Relaxed structures from a DFT study of these cases:
- bulk polar (Pca21) Hf0.5Zr0.5O2; ordered alloy, stress-free
- bulk bcc W; stress-free
- a shorted capacitor of polar (Pca21) Hf0.5Zr0.5O2 (001) between W(110) electrodes; 8 cation planes thick, ordered alloy, bcc W strained to fit the film, abrupt single-domain model

They can include metastable forms, forms that only their symmetry keeps from distorting, and reference structures, such as a clean host or a free molecule. Many lattices were held, and may come from another functional. Learned potentials proposed many of the starting structures, and made any amorphous part.

A periodic stack of film and electrode (24 Hf, 97 O, 55 W and 24 Zr atoms), relaxed in r2SCAN+rVV10 with its third lattice vector free:
200
Lattice="5.2453 0 0 0.0046 15.1053 0 2.5194 2.2472 31.8176" pbc="T T T"
Zr 2.531 7.547 -0.003
Hf 5.102 10.032 0.06
O 3.376 0.945 0.649
O 0.756 6.623 0.58
O 3.384 11.006 0.626
O 0.758 1.559 0.748
O 3.441 5.982 0.757
O 0.816 11.624 0.8
O 1.404 8.99 1.096
O 4.011 13.613 1.132
O 4.004 3.536 1.172
O 1.359 4.045 1.17
O 4.037 8.623 1.185
O 1.373 14.103 1.151
Hf 5.405 7.618 2.444
Hf 5.408 2.62 2.477
Zr 2.788 4.936 2.506
Zr 2.757 10.032 2.46
Hf 5.409 12.72 2.479
Zr 2.777 15.069 2.454
O 1.924 6.674 3.12
O 4.533 11.009 3.149
O 4.547 0.933 3.18
O 1.927 1.659 3.178
O 4.559 5.957 3.199
O 1.911 11.719 3.197
O 3.864 3.587 3.736
O 1.214 3.998 3.731
O 3.831 8.643 3.693
O 1.182 9.02 3.665
O 3.845 13.681 3.703
O 1.21 14.083 3.713
Zr 2.445 2.614 5.029
Hf 5.073 4.955 5.017
Zr 2.452 7.65 4.984
Hf 5.066 10.001 4.974
Zr 2.448 12.698 5.013
Hf 5.068 15.036 4.999
O 3.304 0.896 5.677
O 0.669 1.636 5.698
O 3.3 5.929 5.657
O 0.679 6.67 5.676
O 3.312 10.971 5.654
O 0.671 11.706 5.683
O 4.022 8.625 6.231
O 1.379 9.038 6.217
O 4.015 3.589 6.268
O 1.37 4 6.264
O 4.02 13.662 6.253
O 1.372 14.076 6.253
Hf 5.406 2.633 7.54
Zr 2.786 4.976 7.54
Hf 5.411 7.673 7.509
Zr 2.787 10.013 7.516
Hf 5.411 12.705 7.524
Zr 2.787 15.043 7.54
O 4.555 0.923 8.217
O 1.933 1.672 8.183
O 4.564 5.959 8.199
O 1.934 6.71 8.166
O 4.561 10.992 8.193
O 1.937 11.746 8.168
O 3.862 3.598 8.793
O 1.217 4.011 8.791
O 3.863 8.632 8.764
O 1.217 9.049 8.759
O 3.864 13.665 8.787
O 1.218 14.082 8.789
Zr 2.451 7.66 10.043
Hf 5.068 10 10.036
Zr 2.444 2.622 10.065
Hf 5.064 4.962 10.055
Zr 2.44 12.697 10.06
Hf 5.064 15.028 10.06
O 3.288 0.887 10.709
O 5.903 1.651 10.717
O 3.29 5.922 10.693
O 5.911 6.686 10.702
O 3.286 10.952 10.669
O 5.904 11.724 10.708
O 4.005 3.587 11.322
O 1.363 4.006 11.317
O 4.011 8.623 11.297
O 1.367 9.04 11.286
O 4.005 13.654 11.321
O 1.359 14.081 11.322
Hf 5.414 7.666 12.548
Hf 5.408 2.626 12.57
Zr 2.79 4.967 12.59
Zr 2.784 10.024 12.56
Hf 5.413 12.706 12.581
Zr 2.791 15.034 12.599
O 1.937 1.68 13.2
O 4.593 5.921 13.205
O 1.954 6.724 13.178
O 4.585 10.956 13.176
O 1.96 11.775 13.174
O 4.579 16.004 13.23
O 1.231 4.002 13.848
O 3.882 8.617 13.831
O 1.23 9.051 13.807
O 3.877 3.566 13.862
O 3.874 13.641 13.858
O 1.226 14.094 13.864
Zr 2.426 2.575 15.105
Hf 5.052 4.927 15.076
Zr 2.448 7.677 15.061
Hf 5.057 10.005 15.064
Zr 2.409 12.723 15.118
Hf 5.04 15.025 15.115
O 3.296 5.913 15.627
O 3.272 10.963 15.625
O 5.877 11.755 15.622
O 5.903 6.691 15.683
O 3.238 15.929 15.657
O 5.872 1.639 15.763
O 1.311 9.048 16.328
O 3.945 3.611 16.436
O 1.329 3.931 16.401
O 3.954 8.681 16.404
O 3.974 13.615 16.423
O 6.515 14.112 16.449
Hf 5.38 7.618 17.507
Hf 5.361 2.653 17.615
Zr 2.742 4.983 17.605
Zr 2.755 10.098 17.554
Hf 5.41 12.667 17.597
Zr 2.829 14.865 17.698
O 2.104 12.018 17.925
O 4.768 10.77 18.025
O 6.145 5.821 18.104
O 3.51 6.811 18.103
O 4.142 16.289 18.131
O 1.499 16.391 18.506
O 1.521 8.643 18.768
W 2.117 12.31 20.024
W 6.042 5.327 20.064
W 3.33 6.752 20.114
W 4.865 10.913 20.1
W 6.606 2.662 20.176
W 3.709 4.016 20.216
W 4.455 13.643 20.209
W 6.788 14.997 20.202
W 4.098 16.402 20.205
W 5.528 8.159 20.407
W 2.621 9.553 20.384
W 2.637 1.959 22.381
W 5.059 3.343 22.382
W 2.191 4.714 22.36
W 4.578 6.071 22.395
W 6.95 7.421 22.4
W 4.06 8.848 22.434
W 6.434 10.258 22.403
W 3.562 11.611 22.396
W 5.952 12.948 22.357
W 3.078 14.325 22.379
W 5.497 15.71 22.392
W 6.465 2.652 24.594
W 3.6 4.015 24.578
W 5.988 5.386 24.578
W 3.133 6.772 24.584
W 5.503 8.152 24.618
W 2.618 9.525 24.616
W 5.009 10.905 24.596
W 2.16 12.283 24.595
W 4.541 13.652 24.601
W 6.927 15.013 24.603
W 4.075 16.38 24.598
W 2.622 1.967 26.839
W 5.004 3.323 26.784
W 2.179 4.709 26.772
W 4.548 6.073 26.772
W 6.911 7.465 26.809
W 4.06 8.847 26.827
W 6.444 10.187 26.844
W 3.576 11.56 26.797
W 5.962 12.946 26.804
W 3.12 14.357 26.843
W 5.499 15.708 26.833
W 6.411 2.737 28.936
W 5.941 5.3 28.866
W 3.168 6.809 28.871
W 7.471 12.29 28.94
W 4.641 13.585 28.878
W 3.493 4.017 29.046
W 4.991 10.758 29.036
W 4.049 16.493 29.043
W 5.508 8.056 29.06
W 2.553 9.369 29.071
W 6.93 14.916 29.093
O 3.88 12.216 30.295
O 6.713 10.966 30.398
O 5.864 16.451 30.403
O 3.202 5.599 30.562
O 5.802 6.482 30.581
O 3.088 15.631 30.653
Hf 7.556 7.164 31.74
Zr 4.942 14.919 31.74
Zr 4.922 4.864 31.759
Hf 7.582 17.302 31.782

A periodic stack of film and electrode (24 Hf, 97 O, 55 W and 24 Zr atoms), relaxed in r2SCAN+rVV10 with its third lattice vector free:
200
Lattice="5.2453 0 0 0.0046 15.1053 0 0.3819 3.8999 31.8644" pbc="T T T"
Hf 5.144 9.985 0.017
Zr 2.43 12.687 0.03
O 3.341 0.898 0.645
O 0.715 1.55 0.649
O 3.36 6.035 0.618
O 0.732 6.696 0.579
O 3.387 10.97 0.628
O 0.799 11.604 0.836
O 1.332 4.047 1.02
O 3.983 3.564 1.086
O 4.029 8.637 1.206
O 1.394 9.001 1.22
O 4.014 13.612 1.219
O 1.362 14.093 1.248
Hf 0.129 2.611 2.406
Zr 2.748 4.987 2.42
Hf 0.168 7.671 2.472
Zr 2.783 10.046 2.483
Hf 0.179 12.704 2.531
Zr 2.78 15.047 2.51
O 1.909 1.679 3.101
O 4.532 5.957 3.104
O 1.905 6.678 3.138
O 4.544 0.949 3.177
O 4.546 11.007 3.206
O 1.942 11.744 3.219
O 1.178 4.004 3.634
O 3.823 3.614 3.654
O 3.846 8.637 3.723
O 1.202 9.042 3.732
O 3.862 13.684 3.754
O 1.221 14.095 3.765
Hf 5.056 4.973 4.95
Zr 2.436 2.63 4.968
Zr 2.435 7.67 5.009
Hf 5.06 10.001 5.019
Hf 5.062 15.043 5.023
Zr 2.449 12.702 5.054
O 3.28 0.908 5.646
O 3.299 5.937 5.623
O 0.667 1.656 5.662
O 0.657 6.679 5.662
O 3.303 10.971 5.694
O 0.663 11.717 5.705
O 4.011 3.6 6.208
O 1.365 4.018 6.2
O 4.003 8.624 6.265
O 1.362 9.043 6.267
O 4.01 13.676 6.279
O 1.358 14.086 6.279
Hf 0.153 2.651 7.497
Zr 2.775 4.988 7.501
Hf 0.16 7.678 7.531
Hf 0.156 12.708 7.547
Zr 2.776 15.058 7.544
Zr 2.782 10.012 7.554
O 1.922 1.69 8.156
O 4.552 5.963 8.181
O 1.931 6.717 8.163
O 4.557 10.992 8.223
O 1.933 11.751 8.182
O 4.562 16.04 8.185
O 1.207 4.026 8.749
O 3.853 3.608 8.75
O 3.864 8.629 8.798
O 1.215 9.05 8.804
O 3.857 13.677 8.791
O 1.216 14.089 8.792
Zr 2.44 2.638 10.032
Hf 5.061 4.979 10.03
Hf 5.063 15.04 10.046
Zr 2.438 7.671 10.075
Hf 5.059 9.995 10.074
Zr 2.443 12.693 10.067
O 0.656 1.664 10.688
O 3.284 5.926 10.672
O 0.655 6.699 10.71
O 3.282 10.951 10.701
O 0.651 11.732 10.702
O 3.285 16.001 10.674
O 4.003 3.599 11.287
O 1.363 4.019 11.281
O 4.001 8.617 11.336
O 1.356 9.053 11.348
O 4.008 13.664 11.308
O 1.358 14.085 11.308
Hf 0.16 2.642 12.533
Zr 2.784 4.99 12.565
Hf 0.176 7.678 12.595
Zr 2.8 10.017 12.613
Hf 0.164 12.698 12.567
Zr 2.789 15.04 12.566
O 1.932 1.687 13.163
O 4.599 5.915 13.176
O 1.971 6.75 13.179
O 4.608 10.942 13.193
O 1.968 11.789 13.152
O 4.577 16.016 13.191
O 3.876 3.574 13.83
O 1.231 4.012 13.806
O 3.871 13.649 13.827
O 1.222 14.097 13.835
O 3.902 8.603 13.874
O 1.254 9.067 13.911
Hf 5.055 4.932 15.044
Zr 2.43 2.574 15.054
Zr 2.445 7.683 15.128
Hf 5.055 10.007 15.12
Zr 2.406 12.737 15.084
Hf 5.037 15.041 15.069
O 3.301 5.909 15.601
O 0.649 6.705 15.632
O 3.242 10.95 15.56
O 0.638 11.763 15.61
O 3.23 15.931 15.617
O 0.622 16.756 15.718
O 1.339 3.915 16.334
O 3.938 3.622 16.41
O 3.935 8.704 16.418
O 3.975 13.629 16.378
O 1.265 14.148 16.403
O 1.295 8.988 16.554
Hf 5.261 7.537 17.529
Hf 5.366 2.669 17.563
Zr 2.696 4.968 17.567
Zr 2.75 10.174 17.551
Hf 5.421 12.733 17.57
Zr 2.827 14.872 17.651
O 4.741 10.852 17.916
O 2.125 12.102 17.871
O 0.758 5.7 17.996
O 3.342 6.844 18.027
O 4.116 16.326 18.076
O 1.476 16.398 18.46
W 0.738 5.406 19.999
W 3.204 6.829 20.046
W 4.902 10.823 19.97
W 2.134 12.318 19.976
W 1.337 2.688 20.135
W 1.545 15.026 20.148
W 4.068 16.413 20.129
W 3.656 4.04 20.18
W 4.455 13.662 20.16
W 0.272 8.186 20.301
W 2.593 9.521 20.293
W 5.041 3.371 22.317
W 2.172 4.747 22.306
W 4.551 6.097 22.34
W 1.194 10.259 22.343
W 3.574 11.603 22.311
W 0.709 12.939 22.274
W 3.077 14.335 22.306
W 5.489 15.729 22.326
W 2.632 17.085 22.333
W 1.682 7.432 22.363
W 4.056 8.856 22.364
W 3.588 4.046 24.532
W 0.715 5.407 24.548
W 3.112 6.793 24.536
W 5.494 8.169 24.548
W 2.628 9.543 24.546
W 5.01 10.922 24.539
W 2.151 12.291 24.513
W 4.534 13.661 24.504
W 1.664 15.021 24.518
W 4.064 16.41 24.533
W 1.214 17.787 24.525
W 2.165 4.746 26.734
W 1.686 7.497 26.746
W 3.595 11.58 26.72
W 0.72 12.979 26.734
W 3.115 14.353 26.715
W 5.512 15.74 26.739
W 2.633 17.101 26.736
W 4.991 3.36 26.759
W 4.56 6.126 26.757
W 4.061 8.864 26.772
W 1.198 10.219 26.77
W 2.129 12.242 28.835
W 4.528 13.671 28.764
W 0.693 5.39 28.883
W 3.05 6.758 28.904
W 1.266 17.885 28.881
W 3.619 4.111 28.968
W 5.503 8.296 28.997
W 2.703 9.66 28.989
W 5.013 10.945 28.983
W 1.814 15.045 28.964
W 3.982 16.349 28.967
O 5.258 15.079 30.129
O 1.339 6.875 30.224
O 3.795 8.018 30.395
O 4.564 12.426 30.527
O 1.894 13.282 30.575
O 3.884 17.855 30.551
O 1.201 17.416 30.774
Zr 2.815 6.438 31.814
Hf 5.393 8.966 31.818
Zr 2.891 11.656 31.767
Hf 5.429 18.852 31.812
